Relaxed structures from a DFT study of interstitial Ti at the Frank partial of interstitial type in Si (Fd-3m)

They can include metastable forms and reference structures, such as a clean host or a free molecule. Learned potentials proposed many of the starting structures, and made any amorphous part.

The defect in the dipole's cell (Si624Ti, charge +1, net moment 3 μB), relaxed in r2SCAN:
625
Lattice="20.0514 -20.3168 -0.0005 20.2121 20.3168 -0.0013 0 0 15.3992" pbc="T T T"
Si 25.357 -12.395 0.02
Si 18.646 -9.761 0.018
Si 14.119 -9.159 0.004
Si 20.895 -9.015 0.038
Si 14.134 -6.768 0.043
Si 18.797 9.022 0.038
Si 25.578 9.192 0.002
Si 21.044 9.772 0.017
Si 14.337 12.398 0.02
Si 25.372 -10.052 0.057
Si 27.657 -9.526 0.101
Si 27.654 -7.145 0.117
Si 20.917 -6.665 0.078
Si 29.919 -6.57 0.129
Si 23.196 -5.984 0.098
Si 16.369 -5.898 0.067
Si 23.236 -3.611 0.14
Si 16.38 -3.518 0.117
Si 11.799 -2.81 0.12
Si 18.659 -2.74 0.128
Si 21.03 2.755 0.128
Si 27.943 2.906 0.144
Si 23.308 3.538 0.131
Si 16.449 3.605 0.139
Si 23.322 5.918 0.066
Si 16.493 5.981 0.099
Si 9.776 6.56 0.131
Si 18.771 6.671 0.078
Si 25.553 6.799 0.054
Si 12.04 7.141 0.118
Si 12.038 9.522 0.101
Si 14.321 10.055 0.058
Si 29.942 -4.175 0.173
Si 25.525 -2.924 0.155
Si 18.702 -0.368 0.192
Si 20.976 0.384 0.204
Si 14.163 2.894 0.166
Si 9.757 4.164 0.176
Si 25.52 -0.522 0.287
Si 14.173 0.474 0.279
Si 11.912 -0.295 0.425
Si 27.837 0.234 0.487
Si 8.299 -1.337 1.472
Si 31.391 1.36 1.487
Si 6.011 -1.135 1.598
Si 33.679 1.15 1.608
Si 35.848 -1.946 1.743
Si 33.739 -1.112 1.665
Si 5.952 1.126 1.655
Si 3.842 1.956 1.74
Si 37.812 1.98 1.735
Si 22.087 18.35 1.732
Si 19.746 -19.147 1.752
Si 17.561 -15.995 1.838
Si 6.385 -4.764 1.841
Si 8.503 -3.632 1.84
Si 31.187 3.659 1.838
Si 33.308 4.787 1.84
Si 22.13 16.009 1.835
Si 19.94 19.159 1.751
Si 24.117 -16.062 1.87
Si 19.756 -15.204 1.855
Si 26.441 -13.253 1.944
Si 13.082 -13.204 1.869
Si 19.753 -12.873 1.898
Si 15.266 -12.229 1.889
Si 21.988 -12.146 1.919
Si 15.273 -9.872 1.926
Si 10.81 -9.569 1.892
Si 17.501 -9.018 1.947
Si 10.856 -7.191 1.888
Si 33.333 -4.735 1.898
Si 35.627 -4.246 1.869
Si 6.361 4.739 1.898
Si 28.843 7.223 1.89
Si 22.193 9.035 1.945
Si 28.888 9.601 1.892
Si 24.42 9.895 1.925
Si 17.705 12.155 1.918
Si 24.43 12.251 1.886
Si 19.939 12.884 1.896
Si 26.613 13.228 1.866
Si 13.253 13.256 1.944
Si 19.937 15.216 1.854
Si 28.74 -10.443 2.029
Si 22.009 -9.811 1.961
Si 24.284 -9.187 1.985
Si 31.002 -7.499 2.039
Si 24.305 -6.825 2.02
Si 17.517 -6.656 1.988
Si 26.587 -6.211 2.045
Si 12.977 -6.029 1.971
Si 19.78 -5.883 2.006
Si 12.966 -3.593 2.035
Si 19.811 -3.519 2.048
Si 15.226 -2.736 2.049
Si 24.476 2.752 2.047
Si 26.729 3.628 2.043
Si 19.912 5.896 2.006
Si 26.722 6.062 1.975
Si 13.107 6.206 2.046
Si 22.173 6.673 1.989
Si 15.386 6.827 2.02
Si 8.693 7.495 2.041
Si 15.409 9.19 1.984
Si 17.683 9.819 1.96
Si 10.955 10.44 2.03
Si 26.621 -3.804 2.081
Si 28.902 -3.174 2.131
Si 22.101 -2.791 2.066
Si 22.132 -0.413 2.121
Si 17.566 0.423 2.125
Si 17.592 2.799 2.067
Si 10.791 3.156 2.135
Si 19.879 3.533 2.05
Si 13.069 3.8 2.082
Si 15.301 -0.341 2.176
Si 24.401 0.358 2.169
Si 10.876 0.719 2.425
Si 28.838 -0.745 2.479
Si 8.825 -0.068 3.335
Si 30.882 0.084 3.351
Si 5.034 -1.925 3.545
Si 32.545 -1.589 3.586
Si 2.879 -1.157 3.648
Si 7.152 1.596 3.575
Si 34.657 1.942 3.553
Si 20.757 -18.343 3.682
Si 36.844 -1.142 3.667
Si 2.843 1.155 3.664
Si 36.81 1.171 3.651
Si 18.93 18.354 3.681
Si 20.831 -16.001 3.776
Si 23.048 -15.263 3.797
Si 16.467 -15.227 3.768
Si 23.078 -12.95 3.841
Si 16.431 -12.906 3.809
Si 18.644 -12.099 3.827
Si 11.956 -10.229 3.818
Si 9.707 -6.537 3.803
Si 5.181 -4.214 3.756
Si 9.726 -4.148 3.788
Si 32.25 -3.875 3.818
Si 7.444 3.881 3.819
Si 29.967 4.174 3.788
Si 34.51 4.232 3.756
Si 29.99 6.564 3.804
Si 32.124 7.724 3.796
Si 27.739 10.255 3.817
Si 21.05 12.113 3.825
Si 27.784 12.619 3.795
Si 23.262 12.923 3.807
Si 16.615 12.958 3.84
Si 23.225 15.244 3.765
Si 16.645 15.272 3.797
Si 18.861 16.012 3.774
Si 25.357 -12.395 3.87
Si 25.372 -10.052 3.907
Si 18.648 -9.759 3.868
Si 14.116 -9.163 3.854
Si 20.897 -9.011 3.888
Si 14.133 -6.771 3.892
Si 20.921 -6.661 3.928
Si 23.2 -5.974 3.947
Si 16.368 -5.899 3.917
Si 23.328 5.915 3.914
Si 16.493 5.98 3.948
Si 18.77 6.671 3.928
Si 25.559 6.798 3.893
Si 18.797 9.022 3.888
Si 25.578 9.189 3.853
Si 21.044 9.773 3.867
Si 14.322 10.055 3.907
Si 14.337 12.398 3.869
Si 27.657 -9.524 3.951
Si 27.654 -7.143 3.967
Si 29.918 -6.565 3.979
Si 29.94 -4.169 4.025
Si 23.242 -3.598 3.987
Si 16.38 -3.519 3.967
Si 25.528 -2.889 4.012
Si 11.798 -2.811 3.97
Si 18.659 -2.739 3.976
Si 18.71 -0.367 4.038
Si 20.987 0.379 4.037
Si 21.036 2.751 3.975
Si 27.898 2.836 3.973
Si 14.163 2.894 4.016
Si 23.315 3.533 3.965
Si 16.449 3.605 3.989
Si 9.757 4.163 4.026
Si 9.776 6.56 3.98
Si 12.04 7.14 3.967
Si 12.039 9.521 3.95
Si 25.519 -0.467 4.125
Si 14.172 0.473 4.128
Si 11.912 -0.295 4.275
Si 27.771 0.318 4.28
Si 8.299 -1.337 5.322
Si 31.395 1.359 5.335
Si 6.011 -1.135 5.447
Si 33.739 -1.113 5.517
Si 5.952 1.127 5.505
Si 33.682 1.148 5.457
Si 19.746 -19.147 5.603
Si 35.848 -1.946 5.593
Si 3.842 1.956 5.59
Si 37.811 1.981 5.587
Si 22.086 18.351 5.583
Si 19.939 19.159 5.603
Si 24.117 -16.062 5.719
Si 17.56 -15.995 5.688
Si 19.755 -15.203 5.705
Si 13.082 -13.205 5.718
Si 19.754 -12.872 5.748
Si 15.265 -12.23 5.738
Si 10.809 -9.571 5.741
Si 10.855 -7.192 5.737
Si 6.385 -4.764 5.691
Si 33.333 -4.734 5.745
Si 35.627 -4.247 5.718
Si 8.503 -3.632 5.69
Si 31.191 3.656 5.69
Si 6.362 4.739 5.748
Si 33.309 4.786 5.691
Si 28.839 7.218 5.736
Si 28.887 9.597 5.74
Si 24.43 12.252 5.736
Si 19.939 12.885 5.746
Si 26.613 13.227 5.715
Si 19.936 15.216 5.704
Si 22.13 16.01 5.685
Si 26.441 -13.253 5.794
Si 21.988 -12.145 5.769
Si 15.272 -9.873 5.775
Si 22.009 -9.81 5.81
Si 24.285 -9.185 5.834
Si 17.501 -9.018 5.796
Si 17.517 -6.657 5.837
Si 12.977 -6.03 5.82
Si 26.718 6.055 5.818
Si 22.175 6.671 5.834
Si 22.193 9.034 5.794
Si 15.409 9.19 5.834
Si 17.683 9.82 5.81
Si 24.419 9.895 5.773
Si 17.705 12.155 5.768
Si 13.253 13.256 5.793
Si 28.74 -10.444 5.878
Si 31.004 -7.502 5.885
Si 24.306 -6.822 5.868
Si 26.586 -6.206 5.893
Si 19.779 -5.883 5.855
Si 26.623 -3.797 5.926
Si 12.966 -3.594 5.884
Si 19.81 -3.52 5.897
Si 22.098 -2.789 5.914
Si 15.226 -2.736 5.898
Si 17.594 2.798 5.915
Si 24.467 2.75 5.896
Si 19.881 3.531 5.895
Si 26.723 3.618 5.885
Si 13.069 3.8 5.932
Si 19.914 5.895 5.855
Si 13.107 6.206 5.896
Si 15.386 6.827 5.87
Si 8.694 7.494 5.89
Si 10.956 10.438 5.878
Si 28.9 -3.154 5.978
Si 22.121 -0.412 5.97
Si 15.302 -0.341 6.024
Si 17.569 0.422 5.97
Si 24.384 0.354 6.019
Si 10.791 3.156 5.985
Si 28.82 -0.711 6.262
Si 10.876 0.719 6.275
Si 8.826 -0.068 7.184
Si 30.863 0.081 7.192
Si 5.035 -1.924 7.395
Si 32.534 -1.587 7.433
Si 7.153 1.596 7.425
Si 34.651 1.941 7.405
Si 20.756 -18.343 7.533
Si 2.879 -1.158 7.499
Si 36.841 -1.143 7.519
Si 2.843 1.155 7.515
Si 36.806 1.17 7.502
Si 18.928 18.355 7.533
Si 20.831 -16.001 7.625
Si 23.048 -15.263 7.647
Si 16.466 -15.227 7.618
Si 5.181 -4.213 7.606
Si 9.727 -4.148 7.637
Si 29.967 4.174 7.637
Si 34.509 4.232 7.607
Si 32.124 7.724 7.645
Si 27.784 12.618 7.644
Si 23.225 15.245 7.615
Si 16.645 15.272 7.647
Si 18.86 16.012 7.625
Si 23.078 -12.95 7.691
Si 16.431 -12.906 7.659
Si 25.357 -12.395 7.719
Si 18.644 -12.099 7.676
Si 11.955 -10.229 7.667
Si 18.648 -9.759 7.717
Si 14.116 -9.163 7.703
Si 20.897 -9.012 7.738
Si 14.133 -6.771 7.742
Si 9.707 -6.538 7.652
Si 32.252 -3.875 7.667
Si 7.444 3.881 7.669
Si 29.989 6.564 7.65
Si 25.558 6.796 7.736
Si 18.797 9.021 7.737
Si 25.578 9.188 7.699
Si 21.044 9.772 7.715
Si 27.739 10.254 7.664
Si 21.05 12.113 7.674
Si 14.337 12.398 7.719
Si 23.261 12.925 7.656
Si 16.615 12.958 7.691
Si 25.372 -10.052 7.756
Si 27.656 -9.525 7.799
Si 27.653 -7.144 7.813
Si 20.92 -6.661 7.776
Si 29.919 -6.572 7.822
Si 23.199 -5.974 7.796
Si 16.367 -5.899 7.766
Si 23.241 -3.598 7.834
Si 16.38 -3.519 7.816
Si 11.799 -2.811 7.819
Si 18.657 -2.739 7.825
Si 21.032 2.751 7.824
Si 27.895 2.838 7.819
Si 23.309 3.535 7.81
Si 16.45 3.604 7.838
Si 23.326 5.916 7.763
Si 16.493 5.98 7.798
Si 9.776 6.559 7.83
Si 18.771 6.671 7.776
Si 12.04 7.14 7.817
Si 12.039 9.521 7.8
Si 14.322 10.055 7.757
Si 29.943 -4.179 7.855
Si 25.527 -2.89 7.859
Si 18.705 -0.367 7.888
Si 20.979 0.379 7.884
Si 14.164 2.894 7.866
Si 9.757 4.163 7.875
Si 25.513 -0.468 7.971
Si 14.173 0.473 7.977
Si 11.913 -0.295 8.124
Si 27.766 0.318 8.09
Si 8.3 -1.337 9.171
Si 31.381 1.358 9.184
Si 6.012 -1.135 9.297
Si 33.67 1.149 9.307
Si 35.839 -1.945 9.444
Si 33.727 -1.113 9.366
Si 5.953 1.126 9.355
Si 3.843 1.956 9.44
Si 37.808 1.98 9.438
Si 22.087 18.35 9.433
Si 19.744 -19.147 9.454
Si 17.561 -15.995 9.537
Si 6.385 -4.763 9.54
Si 8.504 -3.632 9.539
Si 31.188 3.656 9.539
Si 33.308 4.788 9.541
Si 22.13 16.009 9.535
Si 19.939 19.159 9.452
Si 24.117 -16.062 9.569
Si 19.756 -15.204 9.554
Si 26.441 -13.253 9.643
Si 13.082 -13.203 9.567
Si 19.754 -12.873 9.597
Si 15.265 -12.229 9.588
Si 21.988 -12.146 9.618
Si 15.272 -9.872 9.625
Si 10.81 -9.57 9.59
Si 17.501 -9.018 9.646
Si 10.855 -7.191 9.587
Si 33.332 -4.735 9.596
Si 35.626 -4.246 9.569
Si 6.362 4.739 9.597
Si 28.841 7.219 9.584
Si 22.193 9.035 9.644
Si 28.887 9.598 9.588
Si 24.418 9.897 9.619
Si 17.705 12.154 9.618
Si 24.429 12.253 9.584
Si 19.939 12.884 9.596
Si 26.613 13.228 9.564
Si 13.252 13.256 9.643
Si 19.936 15.216 9.554
Si 28.74 -10.444 9.727
Si 22.009 -9.811 9.659
Si 24.285 -9.187 9.683
Si 31.003 -7.5 9.734
Si 24.305 -6.824 9.717
Si 17.517 -6.657 9.687
Si 26.586 -6.212 9.742
Si 12.977 -6.03 9.67
Si 19.779 -5.884 9.705
Si 12.965 -3.594 9.734
Si 19.809 -3.52 9.745
Si 15.226 -2.736 9.748
Si 24.467 2.75 9.737
Si 19.881 3.533 9.745
Si 26.716 3.624 9.729
Si 19.912 5.896 9.704
Si 26.718 6.06 9.662
Si 13.107 6.206 9.745
Si 22.173 6.673 9.682
Si 15.386 6.827 9.72
Si 8.694 7.494 9.739
Si 15.409 9.19 9.684
Si 17.683 9.819 9.659
Si 10.955 10.438 9.727
Si 26.62 -3.804 9.771
Si 28.908 -3.199 9.816
Si 22.097 -2.791 9.761
Si 22.118 -0.414 9.813
Si 17.566 0.423 9.819
Si 17.593 2.799 9.766
Si 10.791 3.156 9.835
Si 13.07 3.8 9.781
Si 15.301 -0.341 9.875
Si 24.379 0.356 9.864
Si 28.869 -0.758 10.012
Si 10.877 0.719 10.124
Si 8.826 -0.068 11.034
Si 30.859 0.086 11.052
Si 5.035 -1.925 11.244
Si 32.528 -1.589 11.288
Si 2.88 -1.158 11.348
Si 7.153 1.596 11.275
Si 34.643 1.94 11.256
Si 20.758 -18.343 11.381
Si 36.839 -1.143 11.367
Si 2.844 1.155 11.364
Si 36.8 1.17 11.352
Si 18.926 18.355 11.381
Si 20.831 -16.001 11.475
Si 23.047 -15.264 11.497
Si 16.469 -15.228 11.467
Si 23.077 -12.951 11.54
Si 16.431 -12.906 11.508
Si 18.643 -12.1 11.526
Si 11.956 -10.225 11.517
Si 9.708 -6.536 11.501
Si 5.182 -4.214 11.456
Si 9.727 -4.146 11.487
Si 32.251 -3.878 11.519
Si 7.444 3.881 11.519
Si 29.977 4.183 11.494
Si 34.512 4.231 11.454
Si 29.993 6.572 11.5
Si 32.128 7.728 11.495
Si 25.577 9.198 11.547
Si 27.741 10.259 11.512
Si 21.05 12.113 11.525
Si 27.784 12.622 11.493
Si 23.262 12.923 11.506
Si 16.615 12.958 11.54
Si 23.226 15.244 11.465
Si 16.644 15.272 11.497
Si 18.859 16.012 11.474
Si 25.357 -12.396 11.569
Si 25.371 -10.053 11.606
Si 18.647 -9.76 11.567
Si 27.656 -9.528 11.649
Si 14.118 -9.162 11.553
Si 20.896 -9.013 11.587
Si 14.133 -6.77 11.592
Si 20.918 -6.663 11.626
Si 23.198 -5.981 11.645
Si 16.368 -5.899 11.615
Si 27.914 2.846 11.637
Si 23.314 3.538 11.648
Si 23.323 5.919 11.612
Si 16.493 5.981 11.648
Si 18.771 6.671 11.626
Si 25.55 6.807 11.571
Si 18.797 9.022 11.587
Si 12.038 9.522 11.65
Si 21.044 9.773 11.566
Si 14.321 10.055 11.607
Si 14.337 12.398 11.569
Si 27.654 -7.148 11.662
Si 29.919 -6.572 11.675
Si 29.942 -4.178 11.719
Si 23.238 -3.605 11.681
Si 16.379 -3.519 11.666
Si 25.527 -2.911 11.713
Si 11.799 -2.81 11.669
Si 18.658 -2.74 11.674
Si 18.702 -0.368 11.738
Si 20.975 0.383 11.723
Si 21.034 2.755 11.676
Si 14.163 2.894 11.716
Si 16.449 3.605 11.688
Si 9.757 4.163 11.725
Si 9.776 6.56 11.68
Si 12.04 7.141 11.667
Si 25.497 -0.498 11.799
Si 27.854 0.222 11.826
Si 14.173 0.474 11.828
Si 11.913 -0.294 11.975
Si 8.3 -1.337 13.022
Si 6.012 -1.135 13.147
Si 31.371 1.352 13.05
Si 33.729 -1.115 13.217
Si 5.953 1.126 13.205
Si 33.664 1.147 13.16
Si 19.745 -19.147 13.301
Si 35.84 -1.945 13.293
Si 3.843 1.956 13.289
Si 37.81 1.98 13.284
Si 22.087 18.35 13.282
Si 19.94 19.159 13.3
Si 24.117 -16.062 13.419
Si 17.561 -15.995 13.387
Si 19.755 -15.204 13.404
Si 13.084 -13.202 13.416
Si 19.753 -12.873 13.447
Si 15.267 -12.229 13.437
Si 10.813 -9.562 13.44
Si 10.857 -7.186 13.437
Si 6.386 -4.764 13.39
Si 33.333 -4.736 13.447
Si 35.626 -4.246 13.419
Si 8.504 -3.632 13.389
Si 31.201 3.655 13.388
Si 6.362 4.739 13.447
Si 33.316 4.788 13.389
Si 28.855 7.241 13.434
Si 28.889 9.615 13.438
Si 24.43 12.251 13.435
Si 19.939 12.885 13.446
Si 26.614 13.227 13.415
Si 19.936 15.216 13.403
Si 22.13 16.009 13.384
Si 26.441 -13.253 13.493
Si 21.988 -12.147 13.468
Si 15.273 -9.872 13.475
Si 22.008 -9.812 13.509
Si 24.284 -9.189 13.533
Si 17.502 -9.018 13.496
Si 17.516 -6.657 13.537
Si 12.978 -6.027 13.52
Si 26.713 6.125 13.511
Si 22.173 6.672 13.535
Si 22.193 9.035 13.494
Si 15.409 9.19 13.534
Si 17.683 9.82 13.509
Si 24.42 9.894 13.473
Si 17.705 12.155 13.468
Si 13.252 13.256 13.493
Si 28.74 -10.444 13.578
Si 31.002 -7.5 13.587
Si 24.304 -6.827 13.568
Si 26.587 -6.22 13.59
Si 19.779 -5.886 13.555
Si 26.622 -3.817 13.624
Si 12.966 -3.592 13.584
Si 19.806 -3.522 13.596
Si 22.1 -2.807 13.614
Si 15.227 -2.735 13.599
Si 17.593 2.799 13.616
Si 24.447 2.785 13.599
Si 19.881 3.533 13.597
Si 26.737 3.713 13.574
Si 13.069 3.8 13.631
Si 19.912 5.896 13.555
Si 13.107 6.207 13.595
Si 15.386 6.827 13.57
Si 8.694 7.494 13.59
Si 10.955 10.439 13.578
Si 28.9 -3.186 13.68
Si 22.07 -0.428 13.671
Si 15.302 -0.34 13.726
Si 24.325 0.323 13.711
Si 17.568 0.424 13.672
Si 10.791 3.156 13.685
Ti 26.755 1.134 13.781
Si 28.849 -0.767 13.972
Si 10.876 0.719 13.974
Si 8.826 -0.068 14.884
Si 30.858 0.073 14.917
Si 5.035 -1.925 15.094
Si 32.535 -1.591 15.14
Si 7.153 1.596 15.125
Si 34.651 1.941 15.102
Si 20.758 -18.343 15.23
Si 2.88 -1.158 15.197
Si 36.843 -1.143 15.215
Si 2.844 1.155 15.213
Si 36.806 1.17 15.199
Si 18.929 18.354 15.23
Si 20.831 -16.001 15.325
Si 23.048 -15.264 15.347
Si 16.468 -15.228 15.318
Si 5.182 -4.214 15.305
Si 9.727 -4.147 15.338
Si 29.988 4.209 15.325
Si 34.512 4.231 15.307
Si 32.133 7.736 15.345
Si 27.784 12.62 15.345
Si 23.226 15.244 15.315
Si 16.645 15.272 15.347
Si 18.86 16.012 15.324
Si 23.077 -12.95 15.391
Si 16.43 -12.906 15.359
Si 18.643 -12.101 15.376
Si 11.959 -10.22 15.367
Si 9.708 -6.536 15.352
Si 32.251 -3.878 15.369
Si 7.444 3.881 15.369
Si 30 6.589 15.353
Si 27.74 10.257 15.367
Si 21.05 12.113 15.374
Si 23.262 12.923 15.357
Si 16.615 12.959 15.39
